Relaxed point defects in TaAg3Te4 (I-42m)

Each is one defect in a periodic cell, named by the atoms that it adds and removes. Nearby atoms may have rearranged, and its site needn't be the most stable one. Unless it was free, the lattice is the bulk crystal's, which may come from another functional.

One interstitial H atom (Ag18HTa6Te24, charge +1), loosely relaxed in r2SCAN:
49
Lattice="3.2088 -9.6263 -6.2599 3.2088 9.6263 -6.2599 9.6263 -3.2088 6.2599" pbc="T T T"
Ag 6.362 -3.196 -9.334
Ag 9.667 -0.02 -9.313
H 5.545 2.734 -8.568
Te 8.087 -1.692 -7.757
Te 4.718 -4.734 -7.707
Te 4.62 1.586 -7.648
Ta 3.208 -9.601 -6.258
Ta 3.205 -3.163 -6.251
Ag 12.8 -0.077 -6.295
Ag 6.435 -6.421 -6.224
Ta 9.619 -3.171 -6.228
Ag 6.485 -0.014 -6.196
Te 14.539 -4.755 -4.786
Te 4.794 -8.157 -4.73
Te 8.124 -4.736 -4.743
Te 4.711 -1.635 -4.718
Te 11.11 -1.62 -4.704
Te 8.102 1.728 -4.737
Te 4.736 4.803 -4.72
Ag 3.604 -5.953 -3.651
Ag 12.833 -3.222 -3.253
Ag 6.432 -3.192 -3.17
Ag 9.633 -6.426 -3.103
Ag 3.204 0.035 -3.063
Ag 9.571 0.043 -3.069
Ag 6.409 3.245 -3.127
Ag 12.787 3.27 -3.101
Ag 9.57 6.455 -3.132
Te 11.315 -11.326 -1.528
Te 7.938 -7.907 -1.47
Te 11.344 -4.867 -1.535
Te 4.9 -4.849 -1.492
Te 1.504 -1.499 -1.499
Te 7.908 -1.513 -1.487
Te 4.922 1.548 -1.494
Te 11.293 1.555 -1.485
Te 7.911 4.946 -1.492
Ta 6.418 -6.381 0.014
Ag 3.207 -3.172 -0.008
Ag 9.595 -3.234 -0.048
Ta 6.433 0.039 0.027
Ag 9.565 3.257 0.004
Ta 12.763 0.114 0.104
Te 11.167 -7.86 1.421
Te 7.917 -4.835 1.524
Te 11.323 -1.556 1.473
Te 4.879 -1.486 1.492
Te 7.981 1.54 1.546
Ag 9.649 -0.006 3.152

One interstitial H atom (Ag18HTa6Te24, charge -1), loosely relaxed in r2SCAN:
49
Lattice="3.2088 -9.6263 -6.2599 3.2088 9.6263 -6.2599 9.6263 -3.2088 6.2599" pbc="T T T"
Ag 6.405 3.139 -9.404
Ag 6.414 -3.18 -9.346
Te 8.146 -1.678 -7.759
Te 4.744 -4.725 -7.728
Te 4.772 1.651 -7.712
Ag 6.25 6.2 -6.414
Ta 9.662 3.144 -6.272
Ag 6.46 -6.384 -6.23
Ta 3.25 -3.2 -6.21
Ta 9.649 -3.176 -6.21
Ag 6.454 -0.049 -6.205
Ta 3.234 3.176 -6.221
Te 4.767 -8.118 -4.775
Te 14.565 -4.69 -4.756
Te 8.149 -4.72 -4.712
Te 4.753 -1.683 -4.667
Te 11.177 -1.652 -4.698
Te 8.136 1.66 -4.727
Te 4.717 4.681 -4.663
Ag 6.517 -9.749 -3.254
Ag 9.721 -6.503 -3.177
Ag 6.481 -3.198 -3.059
Ag 12.853 -3.212 -3.101
Ag 6.445 3.152 -3.056
Ag 3.242 0.013 -3.01
Ag 9.598 -0.034 -3.031
Te 11.315 -11.311 -1.61
Te 7.953 -7.989 -1.574
Te 4.934 -4.994 -1.54
Te 11.348 -4.939 -1.492
Te 1.458 -1.54 -1.521
Te 11.393 1.487 -1.515
Te 7.928 4.96 -1.499
Te 7.961 -1.543 -1.378
Te 4.921 1.519 -1.386
Ag 9.625 -9.674 -0.055
Ag 9.769 3.33 -0.129
Ta 12.832 -12.788 -0.034
Ag 9.665 -3.255 0.006
Ta 6.443 -0.009 0.199
Te 4.704 -1.765 1.281
Te 8.164 1.701 1.386
Te 11.337 -7.996 1.466
Te 7.923 -4.914 1.493
Te 11.351 -1.571 1.526
H 6.433 -0.048 1.942
Ag 9.643 -6.455 3.044
Ag 6.331 -3.146 3.033
Ag 9.646 0.064 3.052

One interstitial H atom (Ag18HTa6Te24, atomic moments summing to 0.7 μB), loosely relaxed in r2SCAN:
49
Lattice="3.2088 -9.6263 -6.2599 3.2088 9.6263 -6.2599 9.6263 -3.2088 6.2599" pbc="T T T"
Ag 9.607 -0.014 -9.396
Ag 6.32 -3.167 -9.331
Ag 6.354 3.185 -9.299
Te 4.682 -4.735 -7.733
Te 8.066 -1.661 -7.747
Te 4.628 1.668 -7.748
Ag 6.36 0.036 -6.253
Ag 12.762 -0.007 -6.265
Ag 6.397 -6.411 -6.24
Ta 9.6 -3.163 -6.242
Ta 16.016 -3.165 -6.228
Ag 6.395 6.404 -6.224
Te 14.476 -4.709 -4.77
Te 8.067 1.728 -4.774
Te 4.711 -8.064 -4.713
Te 8.114 -4.74 -4.75
Te 4.76 -1.706 -4.718
Te 11.079 -1.62 -4.706
Te 4.647 4.808 -4.713
Ag 12.769 -3.203 -3.159
Ag 6.407 3.304 -3.177
Ag 9.63 -6.444 -3.115
Ag 6.483 -3.206 -3.088
Ag 9.6 0.142 -3.059
Ag 9.579 6.449 -3.106
Ag 3.349 -0.115 -2.931
Te 11.439 1.681 -1.645
Te 11.288 -11.298 -1.491
Te 7.896 -7.916 -1.498
Te 4.873 -4.866 -1.517
Te 11.293 -4.897 -1.482
Te 7.996 -1.494 -1.466
Te 4.972 1.59 -1.47
Te 7.917 4.93 -1.472
Te 1.481 -1.513 -1.444
Ag 9.651 3.182 -0.078
Ta 6.395 -6.371 -0.001
Ta 12.82 -6.4 0.026
Ta 6.468 0.043 0.028
H 10.957 0.037 0.045
Ta 12.747 0.036 0.021
Ag 9.698 -3.138 0.085
Te 11.322 -8.004 1.47
Te 7.903 -4.819 1.499
Te 4.9 -1.49 1.483
Te 8.025 1.541 1.545
Te 11.462 -1.653 1.677
Ag 9.754 -6.287 2.948
Ag 9.677 -0.084 3.116
